Relaxed structures from a DFT study of an adlayer of acac on Sc/Si-terminated ScSi(010) (axes c < a < b)

They can include metastable forms and reference structures, such as a clean host or a free molecule. Learned potentials proposed many of the starting structures, and made any amorphous part.

A slab (C30H42O12Sc44Si44), relaxed in rev-vdW-DF2 with the first 44 atoms held:
172
Lattice="13.552 0 0 -4.034 11.804 0 0 0 27.5" pbc="T T F"
Sc 0.741 0.536 6
Sc 8.998 1.61 6
Sc 3.703 2.683 6
Sc 11.96 3.756 6
Sc 6.666 4.829 6
Sc 1.371 5.902 6
Sc 9.628 6.975 6
Sc 4.334 8.048 6
Sc -0.961 9.121 6
Sc 7.296 10.194 6
Sc 2.001 11.267 6
Si 3.388 0 6.562
Si 11.645 1.073 6.562
Si 6.35 2.146 6.562
Si 1.056 3.219 6.562
Si 9.313 4.292 6.562
Si 4.018 5.365 6.562
Si -1.276 6.439 6.562
Si 6.981 7.512 6.562
Si 1.686 8.585 6.562
Si 9.943 9.658 6.562
Si 4.649 10.731 6.562
Si 10.164 0 8.182
Si 4.869 1.073 8.182
Si -0.425 2.146 8.182
Si 7.832 3.219 8.182
Si 2.537 4.292 8.182
Si 10.794 5.365 8.182
Si 5.5 6.439 8.182
Si 0.205 7.512 8.182
Si 8.462 8.585 8.182
Si 3.167 9.658 8.182
Si -2.127 10.731 8.182
Sc 7.517 0.536 8.744
Sc 2.222 1.61 8.744
Sc 10.479 2.683 8.744
Sc 5.184 3.756 8.744
Sc -0.11 4.829 8.744
Sc 8.147 5.902 8.744
Sc 2.852 6.975 8.744
Sc -2.442 8.048 8.744
Sc 5.815 9.121 8.744
Sc 0.52 10.194 8.744
Sc 8.777 11.267 8.744
Sc 4.885 1.053 10.92
Sc 7.864 3.217 10.918
Sc 8.441 8.572 10.947
Sc -2.131 10.719 10.947
Sc 6.124 11.8 10.94
Sc -0.41 2.15 10.955
Sc 2.542 4.302 10.963
Sc 10.8 5.378 10.951
Sc 5.481 6.451 10.957
Sc 0.187 7.528 10.951
Sc 3.155 9.657 10.955
Si 5.234 3.757 11.409
Si 8.756 11.235 11.449
Si 7.509 0.531 11.496
Si 2.23 1.588 11.499
Si 10.512 2.694 11.508
Si -0.116 4.837 11.512
Si 8.146 5.906 11.478
Si 2.832 6.989 11.511
Si -2.456 8.056 11.546
Si 5.799 9.12 11.534
Si 0.514 10.205 11.557
Si 3.86 2.656 12.935
Si 0.661 0.459 13.013
Si 8.995 1.611 13.045
Si 6.66 4.82 13.033
Si 11.989 3.782 13.146
Si 1.323 5.977 13.08
Si 9.582 6.974 13.117
Si 4.284 8.047 13.133
Si -0.983 9.149 13.124
Si 7.325 10.187 13.112
Si 2.006 11.292 13.134
Sc 11.607 1.1 13.748
Sc 9.286 4.28 13.7
Sc 6.418 2.156 13.811
Sc 1.252 3.208 13.808
Sc 3.986 5.259 13.844
Sc 6.911 7.489 13.831
Sc 4.677 10.757 13.765
Sc -1.321 6.487 13.858
Sc 1.648 8.622 13.933
Sc 9.963 9.616 13.909
Sc 3.261 0.135 13.966
O 2.213 1.625 15.093
O 2.71 4.178 15.126
O 8.83 4.222 15.631
O 5.014 5.644 15.611
H 13.118 0.419 15.743
O 10.984 1.305 15.654
O 5 10.946 15.725
O 6.754 2.125 15.818
O 6.862 7.716 15.835
O -0.269 11.157 15.76
C 1.176 1.895 15.882
O -1.51 6.723 15.855
O 10.262 9.397 15.912
C 1.71 4.342 15.974
O 1.481 8.779 15.951
C 0.93 3.221 16.3
H 0.678 6.213 16.334
H 2.437 6.286 16.344
C 0.392 0.745 16.4
H -2.98 11.682 16.445
C 1.58 5.667 16.632
C 8.462 4.385 16.848
C 10.631 1.397 16.879
H 0.058 3.378 16.931
H 11.243 3.432 16.934
C 5.09 5.604 16.879
H 8.969 6.448 16.851
H 4.442 3.563 16.952
C -0.115 11.148 17.034
C 5.098 11.182 16.983
C 7.006 2.344 17.054
C -1.659 6.978 17.114
C 6.537 7.623 17.075
C 1.315 9.059 17.204
C -3.03 9.164 17.159
H 3.678 1.454 17.323
H -0.029 0.953 17.393
C 9.845 0.444 17.545
C 9.007 5.591 17.538
H 6.12 0.46 17.577
C 11.114 2.601 17.641
C 7.685 3.467 17.552
C 4.504 4.429 17.622
H -0.932 5.009 17.627
C 5.715 6.632 17.615
H 4.524 9.222 17.581
H 7.173 9.604 17.551
H 1.573 5.553 17.726
C -2.293 8.091 17.676
C 0.576 10.137 17.715
H 3.252 10.437 17.704
C 3.4 0.519 17.829
H 10.065 5.413 17.759
H 2.909 7.729 17.841
H 2.304 0.519 17.885
C 4.326 10.263 17.872
H 9.072 10.621 17.864
H 3.485 4.661 17.966
C 7.196 8.6 17.996
C 6.487 1.366 18.069
H 12.088 2.396 18.116
C -1.153 5.96 18.118
H 8.252 8.311 18.095
C 2.009 8.205 18.245
C 9.969 10.105 18.217
H 10.408 2.888 18.432
H 5.108 4.193 18.508
H 8.48 5.82 18.473
H -2.836 10.862 18.496
H 9.731 0.584 18.621
H 5.659 1.818 18.637
H 7.619 3.623 18.632
H -0.234 6.312 18.614
H 1.337 7.412 18.607
H 5.635 6.591 18.703
H 7.274 1.105 18.79
H -2.25 8.091 18.768
H 0.599 10.236 18.802
H 3.791 0.517 18.855
H -1.888 5.795 18.919
H 4.552 10.405 18.937
H 6.738 8.62 18.994
H 2.283 8.81 19.119
H 9.727 9.553 19.135

A slab (C30H42O12Sc44Si44), relaxed in rev-vdW-DF2 with the first 44 atoms held:
172
Lattice="13.552 0 0 -4.034 11.804 0 0 0 27.5" pbc="T T F"
Sc 0.741 0.536 6
Sc 8.998 1.61 6
Sc 3.703 2.683 6
Sc 11.96 3.756 6
Sc 6.666 4.829 6
Sc 1.371 5.902 6
Sc 9.628 6.975 6
Sc 4.334 8.048 6
Sc -0.961 9.121 6
Sc 7.296 10.194 6
Sc 2.001 11.267 6
Si 3.388 0 6.562
Si 11.645 1.073 6.562
Si 6.35 2.146 6.562
Si 1.056 3.219 6.562
Si 9.313 4.292 6.562
Si 4.018 5.365 6.562
Si -1.276 6.439 6.562
Si 6.981 7.512 6.562
Si 1.686 8.585 6.562
Si 9.943 9.658 6.562
Si 4.649 10.731 6.562
Si 10.164 0 8.182
Si 4.869 1.073 8.182
Si -0.425 2.146 8.182
Si 7.832 3.219 8.182
Si 2.537 4.292 8.182
Si 10.794 5.365 8.182
Si 5.5 6.439 8.182
Si 0.205 7.512 8.182
Si 8.462 8.585 8.182
Si 3.167 9.658 8.182
Si -2.127 10.731 8.182
Sc 7.517 0.536 8.744
Sc 2.222 1.61 8.744
Sc 10.479 2.683 8.744
Sc 5.184 3.756 8.744
Sc -0.11 4.829 8.744
Sc 8.147 5.902 8.744
Sc 2.852 6.975 8.744
Sc -2.442 8.048 8.744
Sc 5.815 9.121 8.744
Sc 0.52 10.194 8.744
Sc 8.777 11.267 8.744
Sc 10.187 0 10.943
Sc 4.862 1.078 10.934
Sc 7.842 3.229 10.928
Sc 10.793 5.362 10.946
Sc 5.495 6.439 10.934
Sc 0.199 7.508 10.927
Sc 8.459 8.591 10.942
Sc 3.176 9.657 10.919
Sc -2.13 10.742 10.943
Sc -0.414 2.138 10.974
Sc 2.53 4.28 10.957
Si 7.522 0.543 11.461
Si 2.224 1.603 11.549
Si 10.497 2.691 11.509
Si 5.178 3.747 11.495
Si -0.111 4.816 11.529
Si 8.145 5.908 11.489
Si 2.843 6.974 11.482
Si -2.461 8.055 11.502
Si 5.825 9.122 11.508
Si 0.521 10.206 11.484
Si 8.793 11.262 11.532
Si 8.999 1.614 13.045
Si -0.961 9.137 13.042
Si 3.72 2.663 13.144
Si 6.672 4.825 13.06
Si 1.375 5.918 13.114
Si 9.594 6.962 13.099
Si 4.312 8.06 13.075
Si 7.333 10.168 13.125
Si 2.026 11.285 13.055
Si 0.747 0.522 13.156
Si 11.958 3.753 13.159
Sc 6.398 2.143 13.703
Sc 4.041 5.38 13.707
Sc -1.284 6.476 13.694
Sc 1.672 8.62 13.709
Sc 4.664 10.738 13.703
Sc 11.563 1.051 13.797
Sc 9.273 4.278 13.808
Sc 6.931 7.484 13.776
Sc -0.593 11.751 13.84
Sc 1.09 3.261 13.894
Sc 9.998 9.608 13.87
O 6.885 2.119 15.634
O -1.49 6.862 15.61
O 1.351 8.957 15.629
O 4.406 5.437 15.657
O 6.577 7.34 15.744
O 4.85 10.741 15.677
O 10.976 0.98 15.758
O 8.957 4.256 15.821
O -0.346 11.443 15.827
H -0.246 1.167 15.915
O 1.19 3.343 15.948
O 10.328 9.319 15.85
H 1.414 0.645 16.153
C 0.576 1.164 16.643
H 4.833 3.003 16.639
C 4.899 5.097 16.786
C 7.251 1.97 16.852
C -1.661 6.864 16.883
C 1.05 8.912 16.878
C 5.17 10.632 16.914
H 2.492 11.77 16.879
C 10.786 0.786 17.008
C 0.97 2.571 16.976
H 1.421 6.82 16.967
C 6.542 6.984 16.979
C 8.73 4.005 17.056
H 4.472 8.627 17.1
C -3.066 8.984 17.087
C -0.19 11.126 17.069
H 11.894 4.776 17.21
H 3.359 3.742 17.289
C 4.453 3.779 17.324
H -0.065 5.503 17.326
H 0.264 0.596 17.521
H 11.858 2.607 17.454
C 8.048 2.881 17.546
C 5.816 5.901 17.486
C 6.687 0.792 17.583
C -1.119 5.66 17.59
H 9.63 5.877 17.609
C 1.51 7.7 17.616
H 8.45 7.673 17.608
C -2.358 7.867 17.572
C 0.382 9.942 17.556
C 6.053 11.498 17.563
H 3.456 1.342 17.703
C 4.453 9.562 17.681
H 8.947 10.361 17.698
H 7.159 8.864 17.755
H 3.395 9.851 17.784
H 2.582 7.763 17.858
C 7.397 7.8 17.898
H 5.71 1.072 18.001
C 11.329 1.804 17.978
C 3.364 0.321 18.091
C 9.268 4.962 18.085
C 9.828 9.865 18.124
H 2.298 0.174 18.312
C 1.062 2.892 18.325
H 4.815 3.589 18.343
H 7.333 0.474 18.412
O 1.997 5.081 18.466
H 6.008 5.626 18.524
H -3.017 10.639 18.458
H 10.498 2.229 18.56
H 8.108 2.727 18.627
H 10.103 4.501 18.636
H 0.965 7.533 18.552
H 0.309 9.807 18.637
H 6.117 11.397 18.649
H 12.017 1.335 18.698
H -1.222 5.711 18.682
H -2.382 7.748 18.657
H 4.874 9.395 18.68
H 8.49 5.206 18.822
H 3.91 0.227 19.04
H 0.764 2.08 18.994
C 1.506 4.08 19.006
H 7.273 7.528 18.955
H 9.536 9.292 19.014
C 1.358 4.05 20.526
H 0.293 3.992 20.806
H 1.85 3.163 20.956
H 1.797 4.958 20.955

A slab (C30H42O12Sc44Si44), relaxed in rev-vdW-DF2 with the first 44 atoms held:
172
Lattice="13.552 0 0 -4.034 11.804 0 0 0 27.5" pbc="T T F"
Sc 0.741 0.536 6
Sc 8.998 1.61 6
Sc 3.703 2.683 6
Sc 11.96 3.756 6
Sc 6.666 4.829 6
Sc 1.371 5.902 6
Sc 9.628 6.975 6
Sc 4.334 8.048 6
Sc -0.961 9.121 6
Sc 7.296 10.194 6
Sc 2.001 11.267 6
Si 3.388 0 6.562
Si 11.645 1.073 6.562
Si 6.35 2.146 6.562
Si 1.056 3.219 6.562
Si 9.313 4.292 6.562
Si 4.018 5.365 6.562
Si -1.276 6.439 6.562
Si 6.981 7.512 6.562
Si 1.686 8.585 6.562
Si 9.943 9.658 6.562
Si 4.649 10.731 6.562
Si 10.164 0 8.182
Si 4.869 1.073 8.182
Si -0.425 2.146 8.182
Si 7.832 3.219 8.182
Si 2.537 4.292 8.182
Si 10.794 5.365 8.182
Si 5.5 6.439 8.182
Si 0.205 7.512 8.182
Si 8.462 8.585 8.182
Si 3.167 9.658 8.182
Si -2.127 10.731 8.182
Sc 7.517 0.536 8.744
Sc 2.222 1.61 8.744
Sc 10.479 2.683 8.744
Sc 5.184 3.756 8.744
Sc -0.11 4.829 8.744
Sc 8.147 5.902 8.744
Sc 2.852 6.975 8.744
Sc -2.442 8.048 8.744
Sc 5.815 9.121 8.744
Sc 0.52 10.194 8.744
Sc 8.777 11.267 8.744
Sc 4.869 1.081 10.934
Sc 7.837 3.226 10.934
Sc 10.774 5.361 10.934
Sc 5.492 6.441 10.943
Sc 0.197 7.516 10.915
Sc 3.182 9.658 10.921
Sc -2.129 10.733 10.932
Sc 10.207 0.002 10.964
Sc -0.413 2.126 10.996
Sc 2.52 4.274 10.966
Sc 8.453 8.589 10.956
Si 7.536 0.539 11.467
Si 2.237 1.595 11.529
Si 10.487 2.684 11.484
Si 5.169 3.749 11.505
Si -0.116 4.824 11.489
Si 8.133 5.905 11.497
Si 2.844 6.979 11.469
Si -2.474 8.058 11.503
Si 5.833 9.13 11.537
Si 0.521 10.208 11.482
Si 8.796 11.244 11.531
Si -0.969 9.139 13.039
Si 2.024 11.274 13.049
Si 0.786 0.462 13.101
Si 9.038 1.607 13.05
Si 11.918 3.787 13.081
Si 6.66 4.824 13.078
Si 1.364 5.925 13.076
Si 9.583 6.955 13.108
Si 4.303 8.054 13.083
Si 3.692 2.662 13.158
Si 7.358 10.205 13.175
Sc -1.276 6.475 13.617
Sc 6.409 2.124 13.683
Sc 4.009 5.374 13.71
Sc 1.662 8.615 13.705
Sc 4.663 10.737 13.717
Sc 9.255 4.266 13.831
Sc 6.926 7.494 13.798
Sc -0.595 11.749 13.842
Sc 0.969 3.253 13.934
Sc 11.685 1.157 13.979
Sc 10.024 9.551 13.984
O -0.214 2.051 15.316
O -1.503 6.797 15.534
O 6.998 1.895 15.57
O 4.476 5.45 15.644
O 1.258 8.947 15.622
O 4.714 10.636 15.698
O 10.695 0.982 15.845
O 1.594 4.088 15.824
O 8.941 4.14 15.849
O 6.57 7.408 15.775
O -0.431 11.446 15.839
O 10.32 9.176 16.018
H 8.608 11.58 16.373
C 0.168 1.663 16.492
H -3.195 11.492 16.509
H 5.428 3.063 16.604
C 7.26 1.791 16.82
H 11.506 4.506 16.807
C 4.997 5.093 16.755
C -1.763 6.594 16.772
C 0.873 8.859 16.845
C -0.047 0.245 16.857
H 3.738 3.364 16.914
H -0.372 5.009 16.912
H 1.036 6.751 16.856
C 5.002 10.526 16.941
H 2.442 11.612 16.857
C 1.458 3.696 17.041
C 6.519 7.058 17.011
C 10.511 0.758 17.085
C 8.643 3.89 17.072
H 4.333 8.506 17.074
C -0.316 11.092 17.073
C 4.745 3.688 17.192
C 10.512 8.732 17.22
C -1.375 5.245 17.279
C 0.853 2.484 17.385
C 6.61 0.653 17.544
C 7.978 2.746 17.54
C 5.827 5.942 17.503
C 1.249 7.587 17.539
C 0.2 9.872 17.539
H 11.485 2.615 17.604
C -2.402 7.531 17.58
C 5.83 11.423 17.62
H 3.382 1.3 17.735
H 9.383 5.82 17.657
H 2.336 7.562 17.72
H 8.398 7.73 17.709
C 4.301 9.424 17.68
H 2.673 5.313 17.821
H 7.125 8.952 17.764
H 3.24 9.696 17.796
H 13.439 0.133 17.942
H 5.61 0.975 17.868
C 7.336 7.887 17.946
C 3.245 0.278 18.108
C 11.034 1.752 18.101
C 9.076 4.879 18.123
C 1.97 4.554 18.175
H 9.025 9.979 18.196
H 2.167 0.159 18.297
H 4.945 3.523 18.259
H 7.175 0.347 18.434
H 0.947 2.139 18.415
H -1.424 5.146 18.372
C 9.995 9.52 18.407
H 6.03 5.654 18.535
H 0.723 7.449 18.492
H 7.955 2.628 18.627
H -2.448 7.276 18.64
H 0.076 9.697 18.61
H 11.79 1.278 18.747
H 9.93 4.48 18.694
H 1.126 5.062 18.665
H 4.729 9.237 18.674
H -2.847 10.316 18.676
H 5.884 11.307 18.706
H 10.218 2.085 18.756
H 8.264 5.065 18.839
H 2.455 3.928 18.938
H 7.161 7.644 19.003
H 3.767 0.149 19.067
H 9.894 8.868 19.283

A slab (C30H42O12Sc44Si44), relaxed in rev-vdW-DF2 with the first 44 atoms held:
172
Lattice="13.552 0 0 -4.034 11.804 0 0 0 27.5" pbc="T T F"
Sc 0.741 0.536 6
Sc 8.998 1.61 6
Sc 3.703 2.683 6
Sc 11.96 3.756 6
Sc 6.666 4.829 6
Sc 1.371 5.902 6
Sc 9.628 6.975 6
Sc 4.334 8.048 6
Sc -0.961 9.121 6
Sc 7.296 10.194 6
Sc 2.001 11.267 6
Si 3.388 0 6.562
Si 11.645 1.073 6.562
Si 6.35 2.146 6.562
Si 1.056 3.219 6.562
Si 9.313 4.292 6.562
Si 4.018 5.365 6.562
Si -1.276 6.439 6.562
Si 6.981 7.512 6.562
Si 1.686 8.585 6.562
Si 9.943 9.658 6.562
Si 4.649 10.731 6.562
Si 10.164 0 8.182
Si 4.869 1.073 8.182
Si -0.425 2.146 8.182
Si 7.832 3.219 8.182
Si 2.537 4.292 8.182
Si 10.794 5.365 8.182
Si 5.5 6.439 8.182
Si 0.205 7.512 8.182
Si 8.462 8.585 8.182
Si 3.167 9.658 8.182
Si -2.127 10.731 8.182
Sc 7.517 0.536 8.744
Sc 2.222 1.61 8.744
Sc 10.479 2.683 8.744
Sc 5.184 3.756 8.744
Sc -0.11 4.829 8.744
Sc 8.147 5.902 8.744
Sc 2.852 6.975 8.744
Sc -2.442 8.048 8.744
Sc 5.815 9.121 8.744
Sc 0.52 10.194 8.744
Sc 8.777 11.267 8.744
Sc -0.434 2.135 10.93
Sc 2.551 4.286 10.931
Sc 10.781 5.367 10.922
Sc 5.52 6.436 10.916
Sc 0.216 7.522 10.913
Sc 3.174 9.679 10.934
Sc 6.137 11.792 10.94
Sc 4.869 1.086 10.992
Sc 7.805 3.223 10.967
Sc 8.509 8.586 10.964
Sc -2.128 10.724 10.986
Si 10.462 2.66 11.446
Si 2.887 6.993 11.428
Si 7.501 0.533 11.515
Si 2.218 1.637 11.536
Si 5.16 3.755 11.526
Si -0.105 4.823 11.489
Si 8.158 5.922 11.512
Si -2.425 8.023 11.531
Si 5.857 9.118 11.496
Si 0.537 10.2 11.534
Si 8.774 11.27 11.493
Si 11.905 3.712 12.991
Si 1.445 5.938 12.968
Si 4.346 8.049 13.028
Si 0.67 0.594 13.054
Si 9.037 1.557 13.057
Si 6.62 4.895 13.063
Si -0.893 9.023 13.107
Si 7.355 10.187 13.083
Si 3.7 2.694 13.195
Si 9.647 6.962 13.166
Si 2.002 11.293 13.182
Sc 9.271 4.237 13.642
Sc -1.173 6.314 13.685
Sc 4.691 10.695 13.709
Sc -0.742 11.751 13.693
Sc 4.003 5.42 13.76
Sc 6.939 7.568 13.846
Sc 1.755 8.551 13.794
Sc 0.946 3.341 13.943
Sc 11.623 1.13 14.114
Sc 6.512 2.261 14.06
Sc 10.124 9.684 14.063
O -0.095 4.947 15.148
O 8.002 3.513 15.208
O -2.001 10.894 15.243
O 4.964 10.452 15.644
O 3.619 5.703 15.692
O 8.069 11.651 15.71
O 11.15 2.433 15.807
O 6.428 7.809 15.802
O 1.999 8.254 15.77
O 1.145 2.588 15.86
O 10.051 8.717 15.942
O 5.994 1.918 16.091
H 9.794 5.151 16.116
H 8.291 6.093 16.094
H 0.505 11.421 16.14
H -0.325 7.256 16.3
C 7.994 4.008 16.408
C -0.166 5.128 16.436
H 3.387 0.939 16.467
H -1.876 6.411 16.462
C -1.524 10.79 16.453
C 8.8 5.247 16.593
C -0.387 11.704 16.742
C -0.825 6.413 16.815
C 3.278 5.725 16.932
C 4.792 10.186 16.89
C 5.925 7.911 16.989
C 2.08 7.968 17.027
C 7.823 11.665 16.974
C 11.157 2.224 17.078
C 0.839 2.952 17.062
H 3.407 3.615 17.113
C -2.981 8.9 17.108
H 7.974 9.545 17.115
C 6.319 2.398 17.244
H 3.194 11.558 17.156
C 7.232 3.447 17.431
C 0.276 4.197 17.375
H 6.213 5.831 17.403
C -2.011 9.878 17.385
C 5.185 8.991 17.499
H 11.084 4.317 17.599
H 8.946 5.501 17.648
C 2.619 6.789 17.565
H 8.8 0.365 17.675
C 11.421 0.988 17.669
C 3.648 4.502 17.718
H 1.843 9.968 17.749
C 4.122 11.273 17.678
H 0.864 0.957 17.834
H 0.368 9.002 17.778
C 8.088 10.423 17.758
H -0.088 11.674 17.794
H 4.738 4.479 17.878
H -0.822 6.608 17.895
C 6.226 6.787 17.942
C 10.817 3.348 18.026
C 1.454 8.963 17.963
H 10.48 6.99 18.12
H 9.128 10.455 18.123
C 1.152 1.968 18.157
H 9.737 3.333 18.238
H 9.006 7.955 18.23
C 10.102 8.015 18.236
H 2.238 1.951 18.352
H 4.566 1.962 18.42
H 7.353 3.851 18.436
H 0.122 4.438 18.428
H 7.237 6.905 18.367
H -1.609 9.93 18.398
H 5.85 0.749 18.549
C 5.656 1.828 18.473
H 4.902 8.893 18.549
H 2.491 6.673 18.643
H 7.423 10.348 18.628
H 3.14 4.448 18.69
H 3.906 10.984 18.716
H 11.324 0.907 18.753
H 5.51 6.754 18.774
H 11.348 3.218 18.98
H 1.63 8.719 19.02
H 0.636 2.215 19.094
H 10.434 8.395 19.212
H 6.026 2.314 19.386

A slab (C35H49O14Sc44Si44), relaxed in rev-vdW-DF2 with the first 44 atoms held:
186
Lattice="13.552 0 0 -4.034 11.804 0 0 0 27.5" pbc="T T F"
Sc 0.741 0.536 6
Sc 8.998 1.61 6
Sc 3.703 2.683 6
Sc 11.96 3.756 6
Sc 6.666 4.829 6
Sc 1.371 5.902 6
Sc 9.628 6.975 6
Sc 4.334 8.048 6
Sc -0.961 9.121 6
Sc 7.296 10.194 6
Sc 2.001 11.267 6
Si 3.388 0 6.562
Si 11.645 1.073 6.562
Si 6.35 2.146 6.562
Si 1.056 3.219 6.562
Si 9.313 4.292 6.562
Si 4.018 5.365 6.562
Si -1.276 6.439 6.562
Si 6.981 7.512 6.562
Si 1.686 8.585 6.562
Si 9.943 9.658 6.562
Si 4.649 10.731 6.562
Si 10.164 0 8.182
Si 4.869 1.073 8.182
Si -0.425 2.146 8.182
Si 7.832 3.219 8.182
Si 2.537 4.292 8.182
Si 10.794 5.365 8.182
Si 5.5 6.439 8.182
Si 0.205 7.512 8.182
Si 8.462 8.585 8.182
Si 3.167 9.658 8.182
Si -2.127 10.731 8.182
Sc 7.517 0.536 8.744
Sc 2.222 1.61 8.744
Sc 10.479 2.683 8.744
Sc 5.184 3.756 8.744
Sc -0.11 4.829 8.744
Sc 8.147 5.902 8.744
Sc 2.852 6.975 8.744
Sc -2.442 8.048 8.744
Sc 5.815 9.121 8.744
Sc 0.52 10.194 8.744
Sc 8.777 11.267 8.744
Sc 10.768 5.345 10.934
Sc 5.492 6.464 10.91
Sc 0.203 7.496 10.91
Sc 4.877 1.087 10.991
Sc -0.434 2.135 10.977
Sc 7.784 3.218 10.97
Sc 2.519 4.274 10.951
Sc 8.502 8.611 10.961
Sc 3.195 9.683 10.956
Sc -2.102 10.714 10.961
Sc 6.141 11.8 10.98
Si 10.436 2.66 11.434
Si 2.846 6.981 11.422
Si 8.812 11.275 11.401
Si 7.505 0.525 11.507
Si 2.23 1.613 11.508
Si 5.135 3.774 11.537
Si -0.121 4.802 11.527
Si 8.138 5.932 11.482
Si -2.435 8.014 11.496
Si 0.568 10.191 11.523
Si 5.854 9.159 11.558
Si 0.671 0.554 13.031
Si 11.846 3.663 13.025
Si 6.591 4.949 13.049
Si 1.42 5.926 13.007
Si 4.279 8.036 12.994
Si -0.893 9.018 13.045
Si 9.018 1.545 13.058
Si 9.62 6.973 13.14
Si 7.48 10.329 13.084
Si 3.639 2.694 13.188
Si 2.05 11.277 13.181
Sc 9.219 4.247 13.629
Sc -1.251 6.358 13.649
Sc 6.954 7.625 13.677
Sc -0.704 11.728 13.659
Sc 3.98 5.432 13.815
Sc 1.717 8.542 13.861
Sc 6.43 2.321 13.993
Sc 10.163 9.678 14.025
Sc 4.878 10.545 14.237
Sc 0.908 3.345 14.26
Sc 11.511 1.272 14.521
O -0.345 4.996 15.093
O 7.9 3.521 15.156
O 6.002 8.87 15.164
O -1.804 10.737 15.22
O -0.2 1.859 15.565
O 3.879 5.964 15.724
O 6.193 11.741 15.719
H 8.885 5.848 15.825
O 1.552 8.111 15.823
H 11.089 6.236 15.86
H -1.154 7.45 15.917
O 9.896 8.842 15.93
O 5.732 2.115 15.961
H 6.739 6.478 16.037
O 3.755 10.164 15.982
O 10.874 2.61 16.228
O 1.803 3.701 16.155
H 8.025 7.74 16.235
H 0.801 10.572 16.23
H 4.082 0.378 16.278
C -0.515 5.441 16.318
H 8.648 1.873 16.39
C 7.877 4.04 16.355
C -1.536 6.517 16.399
C 6.033 8.444 16.406
C -1.328 10.521 16.41
H 7.672 0.418 16.53
H 9.919 4.543 16.451
C 8.948 5.045 16.586
C 7.046 7.386 16.609
H 2.072 1.358 16.702
C -0.013 11.161 16.698
C 9.778 0.223 16.93
C -0.023 1.739 16.864
C 8.498 0.972 16.99
C 3.706 6.16 16.989
C 6.037 2.591 17.123
C 1.713 7.767 17.062
C 10.38 9.024 17.109
C 4.085 9.735 17.157
O 8.405 10.816 17.248
H -3.026 11.793 17.163
C 1.21 1.056 17.31
C 7.004 3.589 17.332
C 1.355 4.166 17.275
C 11.331 2.649 17.424
C 0.237 5.015 17.387
H -1.802 6.782 17.427
C 5.178 8.884 17.391
C -2.016 9.774 17.363
H 8.912 5.494 17.584
C 2.722 6.953 17.576
H -0.276 8.33 17.616
H 4.522 4.343 17.713
H 5.666 5.656 17.664
H 7.16 7.082 17.656
C 12.589 2.144 17.783
H 0.182 11.23 17.775
C 4.626 5.42 17.901
H 8.236 1.25 18.017
H 2.376 10.693 18.047
H 4.314 1.767 18.131
H 9.756 7.22 18.111
C 0.712 8.265 18.071
C 6.418 11.765 18.101
C 7.719 11.18 18.216
C 5.372 1.978 18.328
H 7.117 3.991 18.34
C 9.741 8.306 18.272
H 1.413 1.202 18.378
H 2.9 3.161 18.411
H 9.445 3.17 18.377
H -0.017 5.396 18.377
H 5.329 8.506 18.404
H 8.693 8.612 18.366
H 0.96 9.273 18.431
H -1.637 9.794 18.384
C 3.316 10.226 18.356
C 10.522 3.266 18.545
H 5.857 1.014 18.562
C 2.015 3.778 18.578
H 10.77 4.338 18.636
H 2.713 6.894 18.667
H -0.711 2.078 18.842
H 0.668 7.604 18.948
H 3.914 10.98 18.893
H 9.96 0.267 19.026
H 4.437 5.629 18.963
H 3.117 9.41 19.064
H 5.462 2.623 19.213
H 1.301 3.214 19.2
H 2.298 4.67 19.153
H 10.263 8.529 19.212
H 10.789 2.789 19.498
C 8.259 11.025 19.637
H 9.354 10.953 19.618
H 7.857 10.103 20.091
H 11.984 0.059 20.279
